Relaxed structures from a DFT study of SiH4 adsorbed on Ru(0001) precovered with 6.9 Cl per nm²

They can include metastable forms and reference structures, such as a clean host or a free molecule. Learned potentials proposed many of the starting structures, and made any amorphous part.

A slab (Cl7Ru64), relaxed in rev-vdW-DF2 with the first 32 atoms held:
71
Lattice="10.8425 0 0 -5.4212 9.3898 0 0 0 22.5" pbc="T T F"
Ru 0 1.565 6
Ru 2.711 1.565 6
Ru 5.421 1.565 6
Ru 8.132 1.565 6
Ru -1.355 3.912 6
Ru 1.355 3.912 6
Ru 4.066 3.912 6
Ru 6.777 3.912 6
Ru -2.711 6.26 6
Ru 0 6.26 6
Ru 2.711 6.26 6
Ru 5.421 6.26 6
Ru -4.066 8.607 6
Ru -1.355 8.607 6
Ru 1.355 8.607 6
Ru 4.066 8.607 6
Ru 1.355 0.783 8.138
Ru 4.066 0.783 8.138
Ru 6.777 0.783 8.138
Ru 9.487 0.783 8.138
Ru 0 3.13 8.138
Ru 2.711 3.13 8.138
Ru 5.421 3.13 8.138
Ru 8.132 3.13 8.138
Ru -1.355 5.477 8.138
Ru 1.355 5.477 8.138
Ru 4.066 5.477 8.138
Ru 6.777 5.477 8.138
Ru -2.711 7.825 8.138
Ru 0 7.825 8.138
Ru 2.711 7.825 8.138
Ru 5.421 7.825 8.138
Ru 5.425 1.548 10.275
Ru 0 1.569 10.26
Ru 2.719 1.561 10.266
Ru 8.135 1.567 10.263
Ru -1.347 3.909 10.276
Ru 1.359 3.909 10.271
Ru 4.055 3.916 10.276
Ru 6.793 3.92 10.275
Ru -2.707 6.261 10.274
Ru 0.005 6.257 10.275
Ru 2.712 6.263 10.274
Ru 5.421 6.255 10.267
Ru -4.055 8.604 10.259
Ru -1.356 8.601 10.274
Ru 1.36 8.604 10.273
Ru 4.064 8.6 10.262
Ru 1.339 0.765 12.306
Ru 4.05 0.794 12.331
Ru 6.809 0.809 12.327
Ru 9.508 0.774 12.31
Ru 0.016 3.148 12.329
Ru 2.716 3.085 12.335
Ru 5.428 3.129 12.29
Ru 8.132 3.108 12.328
Ru 1.356 5.432 12.331
Ru -1.389 5.498 12.339
Ru 4.086 5.486 12.329
Ru 6.738 5.491 12.332
Ru -2.697 7.805 12.332
Ru 0.039 7.846 12.335
Ru 2.689 7.823 12.332
Ru 5.42 7.846 12.306
Cl 7.236 2.14 14.35
Cl 5.415 9.389 14.257
Cl 3.594 2.012 14.364
Cl 0.555 4.261 14.383
Cl 5.361 5.216 14.358
Cl -2.043 6.77 14.39
Cl 1.452 7.769 14.389

A slab (Cl7Ru64), relaxed in rev-vdW-DF2 with the first 32 atoms held:
71
Lattice="10.8425 0 0 -5.4212 9.3898 0 0 0 22.5" pbc="T T F"
Ru 0 1.565 6
Ru 2.711 1.565 6
Ru 5.421 1.565 6
Ru 8.132 1.565 6
Ru -1.355 3.912 6
Ru 1.355 3.912 6
Ru 4.066 3.912 6
Ru 6.777 3.912 6
Ru -2.711 6.26 6
Ru 0 6.26 6
Ru 2.711 6.26 6
Ru 5.421 6.26 6
Ru -4.066 8.607 6
Ru -1.355 8.607 6
Ru 1.355 8.607 6
Ru 4.066 8.607 6
Ru 1.355 0.783 8.138
Ru 4.066 0.783 8.138
Ru 6.777 0.783 8.138
Ru 9.487 0.783 8.138
Ru 0 3.13 8.138
Ru 2.711 3.13 8.138
Ru 5.421 3.13 8.138
Ru 8.132 3.13 8.138
Ru -1.355 5.477 8.138
Ru 1.355 5.477 8.138
Ru 4.066 5.477 8.138
Ru 6.777 5.477 8.138
Ru -2.711 7.825 8.138
Ru 0 7.825 8.138
Ru 2.711 7.825 8.138
Ru 5.421 7.825 8.138
Ru 2.713 1.546 10.274
Ru 0.006 1.568 10.266
Ru 5.422 1.56 10.263
Ru 8.137 1.57 10.262
Ru -1.356 3.909 10.274
Ru 1.349 3.92 10.277
Ru 4.083 3.917 10.274
Ru 6.783 3.91 10.272
Ru -2.706 6.257 10.275
Ru 0.005 6.258 10.271
Ru 2.718 6.254 10.266
Ru 5.427 6.263 10.275
Ru -4.064 8.605 10.275
Ru -1.348 8.6 10.276
Ru 1.352 8.605 10.261
Ru 4.073 8.6 10.259
Ru 1.321 0.811 12.335
Ru 4.082 0.792 12.325
Ru 6.795 0.767 12.311
Ru 9.469 0.774 12.305
Ru 0.003 3.108 12.33
Ru 2.724 3.12 12.291
Ru 5.416 3.093 12.324
Ru 8.122 3.149 12.332
Ru 6.777 5.434 12.336
Ru -1.315 5.499 12.329
Ru 1.398 5.493 12.334
Ru 4.047 5.488 12.332
Ru -2.745 7.843 12.34
Ru -0.008 7.801 12.329
Ru 2.715 7.847 12.306
Ru 5.444 7.822 12.33
Cl 8.112 0.008 14.258
Cl 4.337 2.128 14.32
Cl 0.757 2.082 14.375
Cl 7.515 4.222 14.391
Cl 2.754 5.323 14.37
Cl -0.725 6.779 14.381
Cl -4.181 7.751 14.389

A slab (Cl7Ru64), relaxed in rev-vdW-DF2 with the first 32 atoms held:
71
Lattice="10.8425 0 0 -5.4212 9.3898 0 0 0 22.5" pbc="T T F"
Ru 0 1.565 6
Ru 2.711 1.565 6
Ru 5.421 1.565 6
Ru 8.132 1.565 6
Ru -1.355 3.912 6
Ru 1.355 3.912 6
Ru 4.066 3.912 6
Ru 6.777 3.912 6
Ru -2.711 6.26 6
Ru 0 6.26 6
Ru 2.711 6.26 6
Ru 5.421 6.26 6
Ru -4.066 8.607 6
Ru -1.355 8.607 6
Ru 1.355 8.607 6
Ru 4.066 8.607 6
Ru 1.355 0.783 8.138
Ru 4.066 0.783 8.138
Ru 6.777 0.783 8.138
Ru 9.487 0.783 8.138
Ru 0 3.13 8.138
Ru 2.711 3.13 8.138
Ru 5.421 3.13 8.138
Ru 8.132 3.13 8.138
Ru -1.355 5.477 8.138
Ru 1.355 5.477 8.138
Ru 4.066 5.477 8.138
Ru 6.777 5.477 8.138
Ru -2.711 7.825 8.138
Ru 0 7.825 8.138
Ru 2.711 7.825 8.138
Ru 5.421 7.825 8.138
Ru 0.004 1.562 10.271
Ru 2.7 1.568 10.276
Ru 5.438 1.572 10.275
Ru 8.141 1.562 10.276
Ru -1.35 3.91 10.276
Ru 1.357 3.915 10.274
Ru 4.066 3.907 10.266
Ru 6.78 3.913 10.274
Ru -2.711 6.253 10.274
Ru 0.005 6.257 10.273
Ru 2.709 6.253 10.262
Ru 5.432 6.257 10.259
Ru -4.058 8.603 10.267
Ru -1.351 8.59 10.275
Ru 1.359 8.61 10.263
Ru 4.066 8.611 10.26
Ru 1.362 0.739 12.334
Ru 4.074 0.779 12.29
Ru 6.777 0.761 12.327
Ru 9.504 0.801 12.329
Ru 0.001 3.085 12.331
Ru 2.731 3.139 12.329
Ru 5.382 3.144 12.332
Ru 8.098 3.151 12.339
Ru -1.316 5.499 12.336
Ru 1.334 5.476 12.332
Ru 4.065 5.498 12.306
Ru 6.79 5.458 12.331
Ru -2.727 7.836 12.331
Ru 2.733 7.817 12.31
Ru 5.405 7.808 12.306
Ru 0.032 7.851 12.327
Cl 4.06 7.047 14.256
Cl 0.433 9.203 14.345
Cl -0.797 1.916 14.383
Cl 4.007 2.916 14.364
Cl 7.459 4.432 14.389
Cl 0.102 5.434 14.39
Cl -3.173 9.066 14.362

A slab (Cl7H4Ru64Si), relaxed in rev-vdW-DF2 with the first 32 atoms held:
76
Lattice="10.8425 0 0 -5.4212 9.3898 0 0 0 25" pbc="T T F"
Ru 0 1.565 6
Ru 2.711 1.565 6
Ru 5.421 1.565 6
Ru 8.132 1.565 6
Ru -1.355 3.912 6
Ru 1.355 3.912 6
Ru 4.066 3.912 6
Ru 6.777 3.912 6
Ru -2.711 6.26 6
Ru 0 6.26 6
Ru 2.711 6.26 6
Ru 5.421 6.26 6
Ru -4.066 8.607 6
Ru -1.355 8.607 6
Ru 1.355 8.607 6
Ru 4.066 8.607 6
Ru 1.355 0.783 8.138
Ru 4.066 0.783 8.138
Ru 6.777 0.783 8.138
Ru 9.487 0.783 8.138
Ru 0 3.13 8.138
Ru 2.711 3.13 8.138
Ru 5.421 3.13 8.138
Ru 8.132 3.13 8.138
Ru -1.355 5.477 8.138
Ru 1.355 5.477 8.138
Ru 4.066 5.477 8.138
Ru 6.777 5.477 8.138
Ru -2.711 7.825 8.138
Ru 0 7.825 8.138
Ru 2.711 7.825 8.138
Ru 5.421 7.825 8.138
Ru -2.705 6.259 10.238
Ru -0.001 1.559 10.299
Ru 2.713 1.563 10.275
Ru 5.42 1.568 10.277
Ru 8.147 1.565 10.264
Ru -1.348 3.903 10.276
Ru 1.356 3.904 10.281
Ru 4.074 3.909 10.275
Ru 6.785 3.911 10.268
Ru -0.003 6.261 10.257
Ru 2.72 6.265 10.265
Ru 5.43 6.253 10.254
Ru -4.066 8.596 10.261
Ru -1.346 8.601 10.261
Ru 1.357 8.607 10.264
Ru 4.072 8.605 10.281
Ru 1.389 0.762 12.328
Ru 4.066 0.774 12.319
Ru 6.785 0.798 12.303
Ru 2.723 3.134 12.35
Ru 8.136 3.12 12.315
Ru 1.37 5.475 12.297
Ru 4.051 5.489 12.309
Ru 0.037 7.845 12.32
Ru 2.659 7.834 12.331
Ru 5.409 7.837 12.307
Ru -2.695 7.852 12.342
Ru 9.481 0.754 12.4
Ru -0.003 3.135 12.389
Ru 5.432 3.143 12.375
Ru -1.306 5.457 12.354
Ru 6.733 5.464 12.351
H -1.049 5.53 14.023
H 6.463 5.569 14.015
Si -2.704 6.199 14.125
H -2.67 7.92 14.064
Cl 8.055 1.65 14.237
Cl 2.795 1.358 14.277
Cl 2.74 4.908 14.251
Cl 1.262 7.913 14.395
Cl 5.159 8.871 14.412
Cl 0.013 3.141 14.709
Cl 5.425 3.188 14.704
H -2.711 6.135 15.612

A slab (Cl7H4Ru64Si), relaxed in rev-vdW-DF2 with the first 32 atoms held:
76
Lattice="10.8425 0 0 -5.4212 9.3898 0 0 0 25" pbc="T T F"
Ru 0 1.565 6
Ru 2.711 1.565 6
Ru 5.421 1.565 6
Ru 8.132 1.565 6
Ru -1.355 3.912 6
Ru 1.355 3.912 6
Ru 4.066 3.912 6
Ru 6.777 3.912 6
Ru -2.711 6.26 6
Ru 0 6.26 6
Ru 2.711 6.26 6
Ru 5.421 6.26 6
Ru -4.066 8.607 6
Ru -1.355 8.607 6
Ru 1.355 8.607 6
Ru 4.066 8.607 6
Ru 1.355 0.783 8.138
Ru 4.066 0.783 8.138
Ru 6.777 0.783 8.138
Ru 9.487 0.783 8.138
Ru 0 3.13 8.138
Ru 2.711 3.13 8.138
Ru 5.421 3.13 8.138
Ru 8.132 3.13 8.138
Ru -1.355 5.477 8.138
Ru 1.355 5.477 8.138
Ru 4.066 5.477 8.138
Ru 6.777 5.477 8.138
Ru -2.711 7.825 8.138
Ru 0 7.825 8.138
Ru 2.711 7.825 8.138
Ru 5.421 7.825 8.138
Ru 2.719 6.261 10.246
Ru -0.007 1.553 10.259
Ru 2.707 1.568 10.271
Ru 5.44 1.572 10.307
Ru 8.142 1.556 10.288
Ru -1.355 3.907 10.25
Ru 1.363 3.904 10.251
Ru 4.073 3.899 10.264
Ru 6.777 3.918 10.29
Ru 5.437 6.241 10.279
Ru -2.722 6.255 10.258
Ru 0.001 6.262 10.255
Ru -4.064 8.605 10.271
Ru -1.352 8.593 10.271
Ru 1.351 8.611 10.266
Ru 4.061 8.623 10.279
Ru 1.365 0.77 12.317
Ru 4.032 0.757 12.304
Ru 0.032 3.105 12.335
Ru 2.734 3.139 12.312
Ru 8.123 3.123 12.312
Ru -1.363 5.513 12.338
Ru 1.38 5.486 12.332
Ru 4.065 5.489 12.305
Ru -2.714 7.838 12.315
Ru 0.023 7.84 12.315
Ru 2.719 7.815 12.31
Ru 5.397 7.808 12.304
Ru 6.799 0.749 12.393
Ru 9.524 0.792 12.379
Ru 5.406 3.157 12.415
Ru 6.806 5.506 12.382
H 0.211 2.956 14.025
H -1.408 5.756 14.024
Si -0.024 4.684 14.146
H 1.464 5.541 14.057
Cl 4.02 7.019 14.232
Cl 6.965 2.465 14.281
Cl -2.764 9.362 14.264
Cl 3.747 3.329 14.438
Cl 0.682 8.611 14.447
Cl 9.762 0.766 14.688
Cl 6.899 5.729 14.691
H -0.062 4.662 15.633

A slab (Cl7H4Ru64Si), relaxed in rev-vdW-DF2 with the first 32 atoms held:
76
Lattice="10.8425 0 0 -5.4212 9.3898 0 0 0 25" pbc="T T F"
Ru 0 1.565 6
Ru 2.711 1.565 6
Ru 5.421 1.565 6
Ru 8.132 1.565 6
Ru -1.355 3.912 6
Ru 1.355 3.912 6
Ru 4.066 3.912 6
Ru 6.777 3.912 6
Ru -2.711 6.26 6
Ru 0 6.26 6
Ru 2.711 6.26 6
Ru 5.421 6.26 6
Ru -4.066 8.607 6
Ru -1.355 8.607 6
Ru 1.355 8.607 6
Ru 4.066 8.607 6
Ru 1.355 0.783 8.138
Ru 4.066 0.783 8.138
Ru 6.777 0.783 8.138
Ru 9.487 0.783 8.138
Ru 0 3.13 8.138
Ru 2.711 3.13 8.138
Ru 5.421 3.13 8.138
Ru 8.132 3.13 8.138
Ru -1.355 5.477 8.138
Ru 1.355 5.477 8.138
Ru 4.066 5.477 8.138
Ru 6.777 5.477 8.138
Ru -2.711 7.825 8.138
Ru 0 7.825 8.138
Ru 2.711 7.825 8.138
Ru 5.421 7.825 8.138
Ru -1.356 3.907 10.25
Ru 2.718 6.261 10.247
Ru -0.007 1.552 10.258
Ru 2.706 1.568 10.271
Ru 5.44 1.572 10.308
Ru 8.142 1.557 10.288
Ru 1.363 3.905 10.251
Ru 4.073 3.899 10.264
Ru 6.777 3.918 10.29
Ru 5.437 6.241 10.278
Ru -2.723 6.255 10.257
Ru 0.001 6.262 10.255
Ru -4.064 8.605 10.271
Ru -1.352 8.593 10.271
Ru 1.351 8.612 10.266
Ru 4.061 8.623 10.279
Ru 1.365 0.77 12.317
Ru 4.032 0.757 12.303
Ru 0.035 3.106 12.336
Ru 2.734 3.14 12.312
Ru 8.123 3.123 12.312
Ru -1.361 5.516 12.339
Ru 1.38 5.487 12.333
Ru 4.065 5.489 12.305
Ru -2.714 7.838 12.315
Ru 0.023 7.841 12.314
Ru 2.72 7.815 12.31
Ru 5.397 7.808 12.304
Ru 6.799 0.748 12.394
Ru 9.523 0.792 12.379
Ru 5.406 3.158 12.416
Ru 6.805 5.506 12.381
H 0.239 2.949 14.019
H -1.393 5.79 14.017
Si -0.031 4.68 14.145
H 1.453 5.538 14.061
Cl 4.017 7.016 14.232
Cl 6.964 2.468 14.281
Cl -2.767 9.361 14.265
Cl 3.739 3.322 14.441
Cl 0.676 8.621 14.447
Cl 9.758 0.763 14.688
Cl 6.898 5.73 14.689
H -0.08 4.652 15.632

A slab (Cl7H4Ru64Si), relaxed in rev-vdW-DF2 with the first 32 atoms held:
76
Lattice="10.8425 0 0 -5.4212 9.3898 0 0 0 25" pbc="T T F"
Ru 0 1.565 6
Ru 2.711 1.565 6
Ru 5.421 1.565 6
Ru 8.132 1.565 6
Ru -1.355 3.912 6
Ru 1.355 3.912 6
Ru 4.066 3.912 6
Ru 6.777 3.912 6
Ru -2.711 6.26 6
Ru 0 6.26 6
Ru 2.711 6.26 6
Ru 5.421 6.26 6
Ru -4.066 8.607 6
Ru -1.355 8.607 6
Ru 1.355 8.607 6
Ru 4.066 8.607 6
Ru 1.355 0.783 8.138
Ru 4.066 0.783 8.138
Ru 6.777 0.783 8.138
Ru 9.487 0.783 8.138
Ru 0 3.13 8.138
Ru 2.711 3.13 8.138
Ru 5.421 3.13 8.138
Ru 8.132 3.13 8.138
Ru -1.355 5.477 8.138
Ru 1.355 5.477 8.138
Ru 4.066 5.477 8.138
Ru 6.777 5.477 8.138
Ru -2.711 7.825 8.138
Ru 0 7.825 8.138
Ru 2.711 7.825 8.138
Ru 5.421 7.825 8.138
Ru 8.131 1.56 10.25
Ru 0.013 1.559 10.265
Ru 2.72 1.563 10.261
Ru 5.429 1.566 10.275
Ru -1.347 3.907 10.268
Ru 1.361 3.909 10.271
Ru 4.074 3.907 10.279
Ru 6.78 3.912 10.28
Ru -2.703 6.259 10.267
Ru -0.003 6.252 10.274
Ru 2.718 6.266 10.271
Ru 5.423 6.263 10.262
Ru -4.067 8.614 10.263
Ru -1.349 8.608 10.263
Ru 1.366 8.602 10.262
Ru 4.069 8.6 10.264
Ru 1.41 0.798 12.33
Ru 4.037 0.785 12.32
Ru 6.772 0.807 12.31
Ru 9.471 0.762 12.347
Ru -0.022 3.122 12.326
Ru 2.691 3.15 12.325
Ru 8.179 3.127 12.321
Ru 1.373 5.44 12.322
Ru -1.372 5.486 12.349
Ru 4.102 5.491 12.319
Ru 6.749 5.476 12.317
Ru -2.696 7.792 12.304
Ru 0.046 7.837 12.31
Ru 2.674 7.812 12.336
Ru 5.436 3.1 12.358
Ru 5.471 7.827 12.38
H 9.027 0.804 13.996
H 5.888 7.693 14.014
Cl 5.454 5.02 14.335
Cl 2.772 0.801 14.374
Cl 6.254 1.806 14.409
Cl -1.309 3.46 14.368
Cl 2.117 4.295 14.382
Cl -2.031 6.763 14.386
Cl 1.345 7.653 14.363
Si 4.753 8.976 14.426
H 0.238 0.359 15.319
H 3.845 8.212 15.325

A slab (Cl7H4Ru64Si), relaxed in rev-vdW-DF2 with the first 32 atoms held:
76
Lattice="10.8425 0 0 -5.4212 9.3898 0 0 0 25" pbc="T T F"
Ru 0 1.565 6
Ru 2.711 1.565 6
Ru 5.421 1.565 6
Ru 8.132 1.565 6
Ru -1.355 3.912 6
Ru 1.355 3.912 6
Ru 4.066 3.912 6
Ru 6.777 3.912 6
Ru -2.711 6.26 6
Ru 0 6.26 6
Ru 2.711 6.26 6
Ru 5.421 6.26 6
Ru -4.066 8.607 6
Ru -1.355 8.607 6
Ru 1.355 8.607 6
Ru 4.066 8.607 6
Ru 1.355 0.783 8.138
Ru 4.066 0.783 8.138
Ru 6.777 0.783 8.138
Ru 9.487 0.783 8.138
Ru 0 3.13 8.138
Ru 2.711 3.13 8.138
Ru 5.421 3.13 8.138
Ru 8.132 3.13 8.138
Ru -1.355 5.477 8.138
Ru 1.355 5.477 8.138
Ru 4.066 5.477 8.138
Ru 6.777 5.477 8.138
Ru -2.711 7.825 8.138
Ru 0 7.825 8.138
Ru 2.711 7.825 8.138
Ru 5.421 7.825 8.138
Ru 0 1.559 10.26
Ru 2.715 1.556 10.262
Ru 5.419 1.561 10.259
Ru 8.142 1.561 10.251
Ru -1.345 3.906 10.269
Ru 1.353 3.906 10.275
Ru 4.08 3.923 10.274
Ru 6.785 3.923 10.294
Ru 2.719 6.25 10.273
Ru -2.709 6.26 10.29
Ru -0.001 6.261 10.275
Ru 5.424 6.261 10.278
Ru -4.063 8.598 10.256
Ru -1.365 8.602 10.267
Ru 1.345 8.6 10.261
Ru 4.082 8.611 10.27
Ru 4.1 0.807 12.325
Ru 6.801 0.797 12.286
Ru 9.451 0.778 12.326
Ru 2.715 3.144 12.298
Ru 5.407 3.083 12.325
Ru 8.15 3.114 12.332
Ru -1.357 5.441 12.321
Ru 1.353 5.458 12.316
Ru 0.017 7.836 12.332
Ru 2.677 7.826 12.302
Ru 5.422 7.826 12.317
Ru -2.679 7.853 12.35
Ru 1.371 0.755 12.359
Ru 0.002 3.119 12.388
Ru 4.064 5.478 12.366
Ru 6.774 5.495 12.379
H 1.532 0.303 13.964
H -0.106 3.299 14.098
Cl 8.11 1.222 14.308
Cl 2.66 4.615 14.272
Cl -2.602 4.684 14.289
Cl 5.386 6.585 14.34
Si 0.705 1.81 14.439
Cl 4.747 1.981 14.385
Cl 1.376 7.591 14.357
Cl -2.134 7.937 14.62
H -0.298 1.167 15.332
H 1.762 2.33 15.347

A slab (Cl7H4Ru64Si), relaxed in rev-vdW-DF2 with the first 32 atoms held:
76
Lattice="10.8425 0 0 -5.4212 9.3898 0 0 0 25" pbc="T T F"
Ru 0 1.565 6
Ru 2.711 1.565 6
Ru 5.421 1.565 6
Ru 8.132 1.565 6
Ru -1.355 3.912 6
Ru 1.355 3.912 6
Ru 4.066 3.912 6
Ru 6.777 3.912 6
Ru -2.711 6.26 6
Ru 0 6.26 6
Ru 2.711 6.26 6
Ru 5.421 6.26 6
Ru -4.066 8.607 6
Ru -1.355 8.607 6
Ru 1.355 8.607 6
Ru 4.066 8.607 6
Ru 1.355 0.783 8.138
Ru 4.066 0.783 8.138
Ru 6.777 0.783 8.138
Ru 9.487 0.783 8.138
Ru 0 3.13 8.138
Ru 2.711 3.13 8.138
Ru 5.421 3.13 8.138
Ru 8.132 3.13 8.138
Ru -1.355 5.477 8.138
Ru 1.355 5.477 8.138
Ru 4.066 5.477 8.138
Ru 6.777 5.477 8.138
Ru -2.711 7.825 8.138
Ru 0 7.825 8.138
Ru 2.711 7.825 8.138
Ru 5.421 7.825 8.138
Ru 0 1.562 10.268
Ru 2.716 1.569 10.271
Ru 5.427 1.561 10.275
Ru 8.133 1.571 10.274
Ru -1.356 3.904 10.265
Ru 1.367 3.908 10.261
Ru 4.066 3.909 10.275
Ru 6.781 3.913 10.273
Ru 5.425 6.245 10.277
Ru -2.709 6.263 10.261
Ru 0 6.26 10.262
Ru 2.721 6.256 10.266
Ru -4.049 8.615 10.271
Ru -1.347 8.605 10.275
Ru 1.361 8.604 10.272
Ru 4.054 8.612 10.272
Ru 6.776 0.737 12.333
Ru 1.33 0.793 12.326
Ru 4.035 0.799 12.338
Ru 9.501 0.786 12.325
Ru 2.723 3.109 12.332
Ru 8.108 3.127 12.335
Ru -0.003 3.151 12.312
Ru 5.461 3.152 12.331
Ru -1.341 5.466 12.312
Ru 1.345 5.457 12.306
Ru 4.052 5.491 12.335
Ru 6.811 5.509 12.332
Ru -2.708 7.798 12.328
Ru 0.014 7.843 12.323
Ru 2.714 7.777 12.335
Ru 5.423 7.845 12.289
Cl -0.067 0.207 14.298
Cl -0.004 4.657 14.262
Cl 3.254 1.982 14.384
Cl 6.842 3.018 14.384
Cl 3.44 6.613 14.38
Cl -3.398 6.719 14.374
Cl 0.527 8.952 14.384
H 4.122 4.152 16.31
H 5.893 5.737 16.825
Si 5.096 4.591 17.348
H 6.008 3.461 17.684
H 4.359 5.018 18.57

A slab (Cl7H4Ru64Si), relaxed in rev-vdW-DF2 with the first 32 atoms held:
76
Lattice="10.8425 0 0 -5.4212 9.3898 0 0 0 25" pbc="T T F"
Ru 0 1.565 6
Ru 2.711 1.565 6
Ru 5.421 1.565 6
Ru 8.132 1.565 6
Ru -1.355 3.912 6
Ru 1.355 3.912 6
Ru 4.066 3.912 6
Ru 6.777 3.912 6
Ru -2.711 6.26 6
Ru 0 6.26 6
Ru 2.711 6.26 6
Ru 5.421 6.26 6
Ru -4.066 8.607 6
Ru -1.355 8.607 6
Ru 1.355 8.607 6
Ru 4.066 8.607 6
Ru 1.355 0.783 8.138
Ru 4.066 0.783 8.138
Ru 6.777 0.783 8.138
Ru 9.487 0.783 8.138
Ru 0 3.13 8.138
Ru 2.711 3.13 8.138
Ru 5.421 3.13 8.138
Ru 8.132 3.13 8.138
Ru -1.355 5.477 8.138
Ru 1.355 5.477 8.138
Ru 4.066 5.477 8.138
Ru 6.777 5.477 8.138
Ru -2.711 7.825 8.138
Ru 0 7.825 8.138
Ru 2.711 7.825 8.138
Ru 5.421 7.825 8.138
Ru -4.062 8.605 10.227
Ru -0.008 1.559 10.268
Ru 2.727 1.555 10.268
Ru 5.412 1.555 10.271
Ru 8.15 1.555 10.27
Ru -1.347 3.913 10.267
Ru 1.359 3.899 10.281
Ru 4.067 3.912 10.264
Ru 6.781 3.926 10.271
Ru -2.716 6.253 10.268
Ru -0.004 6.262 10.281
Ru 2.724 6.264 10.281
Ru 5.438 6.251 10.268
Ru -1.352 8.616 10.269
Ru 1.359 8.6 10.267
Ru 4.068 8.617 10.269
Ru 1.356 0.833 12.334
Ru 6.779 0.806 12.3
Ru -0.027 3.143 12.332
Ru 2.737 3.141 12.325
Ru 5.442 3.118 12.303
Ru 8.113 3.116 12.3
Ru -1.356 5.447 12.33
Ru 4.069 5.45 12.325
Ru 1.365 5.472 12.309
Ru -2.667 7.8 12.338
Ru 0.027 7.841 12.33
Ru 2.686 7.842 12.332
Ru 5.379 7.799 12.335
Ru 4.062 0.778 12.382
Ru 9.495 0.778 12.383
Ru 6.779 5.483 12.382
H 1.335 1.018 14.008
H -2.499 7.705 14.009
H 5.211 7.726 14.009
Si -4.065 8.608 14.128
Cl 6.772 2.351 14.199
Cl 3.053 4.499 14.321
Cl -0.488 4.427 14.351
Cl 1.345 7.611 14.353
Cl 4.058 0.829 14.718
Cl 9.468 0.796 14.72
Cl 6.741 5.462 14.718
H -4.064 8.609 15.608
